Relaxed structures: Cd4MnSe4Te

In Cd4MnSe4Te, every Cd atom was replaced by Mg or Zn. Each began in the structure of Cd4MnSe4Te, and the atoms and the lattice relaxed within its symmetry.

Cd4MnSe4Te (I-4), spin-polarized, relaxed in PBEsol:
{"group": "I-4", "cell": {"a": 9.635, "c": 6.087}, "sites": [["Cd", "8g", 0.1055, 0.2898, 0.4837], ["Mn", "2a", 0, 0, 0], ["Se", "8g", 0.0955, 0.8114, 0.2383], ["Te", "2d", 0, 0.5, 0.75]]}

Cd4MnSe4Te (I-4), spin-polarized, relaxed in r2SCAN+rVV10:
{"group": "I-4", "cell": {"a": 9.691, "c": 6.122}, "sites": [["Cd", "8g", 0.1056, 0.2903, 0.4834], ["Mn", "2a", 0, 0, 0], ["Se", "8g", 0.0963, 0.8102, 0.2408], ["Te", "2d", 0, 0.5, 0.75]]}

Mg4MnSe4Te (I-4), spin-polarized, relaxed in r2SCAN:
{"group": "I-4", "cell": {"a": 9.54, "c": 6.031}, "sites": [["Mg", "8g", 0.1064, 0.2894, 0.483], ["Mn", "2a", 0, 0, 0], ["Se", "8g", 0.0981, 0.8055, 0.2476], ["Te", "2d", 0, 0.5, 0.75]]}

Mg4MnSe4Te (I-4), spin-polarized, relaxed in r2SCAN+rVV10:
{"group": "I-4", "cell": {"a": 9.505, "c": 6.008}, "sites": [["Mg", "8g", 0.1065, 0.2894, 0.4827], ["Mn", "2a", 0, 0, 0], ["Se", "8g", 0.0981, 0.8057, 0.2475], ["Te", "2d", 0, 0.5, 0.75]]}

Zn4MnSe4Te (I-4), spin-polarized, relaxed in r2SCAN:
{"group": "I-4", "cell": {"a": 9.162, "c": 5.802}, "sites": [["Mn", "2a", 0, 0, 0], ["Se", "8g", 0.1021, 0.8, 0.2579], ["Te", "2d", 0, 0.5, 0.75], ["Zn", "8g", 0.1047, 0.2938, 0.4837]]}

Zn4MnSe4Te (I-4), spin-polarized, relaxed in r2SCAN+rVV10:
{"group": "I-4", "cell": {"a": 9.118, "c": 5.774}, "sites": [["Mn", "2a", 0, 0, 0], ["Se", "8g", 0.1022, 0.8002, 0.2579], ["Te", "2d", 0, 0.5, 0.75], ["Zn", "8g", 0.1048, 0.2939, 0.4833]]}

Zn4MnSe4Te (I-4), held on the lattice of Cd4MnSe4Te, spin-polarized, relaxed in HSE06:
{"group": "I-4", "cell": {"a": 9.772, "c": 6.18}, "sites": [["Mn", "2a", 0, 0, 0], ["Se", "8g", 0.1022, 0.7985, 0.2583], ["Te", "2d", 0, 0.5, 0.75], ["Zn", "8g", 0.1027, 0.2936, 0.4857]]}

Zn4MnSe4Te (I-4), held on the lattice of Cd4MnSe4Te, spin-polarized, relaxed in PBEsol:
{"group": "I-4", "cell": {"a": 9.635, "c": 6.087}, "sites": [["Mn", "2a", 0, 0, 0], ["Se", "8g", 0.101, 0.8007, 0.2549], ["Te", "2d", 0, 0.5, 0.75], ["Zn", "8g", 0.1032, 0.2929, 0.4861]]}

Zn4MnSe4Te (I-4), held on the lattice of Cd4MnSe4Te, spin-polarized, relaxed in r2SCAN:
{"group": "I-4", "cell": {"a": 9.743, "c": 6.157}, "sites": [["Mn", "2a", 0, 0, 0], ["Se", "8g", 0.102, 0.7989, 0.2578], ["Te", "2d", 0, 0.5, 0.75], ["Zn", "8g", 0.1028, 0.2934, 0.4857]]}

Zn4MnSe4Te (I-4), held on the lattice of Cd4MnSe4Te, spin-polarized, relaxed in r2SCAN+rVV10:
{"group": "I-4", "cell": {"a": 9.692, "c": 6.122}, "sites": [["Mn", "2a", 0, 0, 0], ["Se", "8g", 0.102, 0.799, 0.2578], ["Te", "2d", 0, 0.5, 0.75], ["Zn", "8g", 0.1031, 0.2935, 0.4854]]}
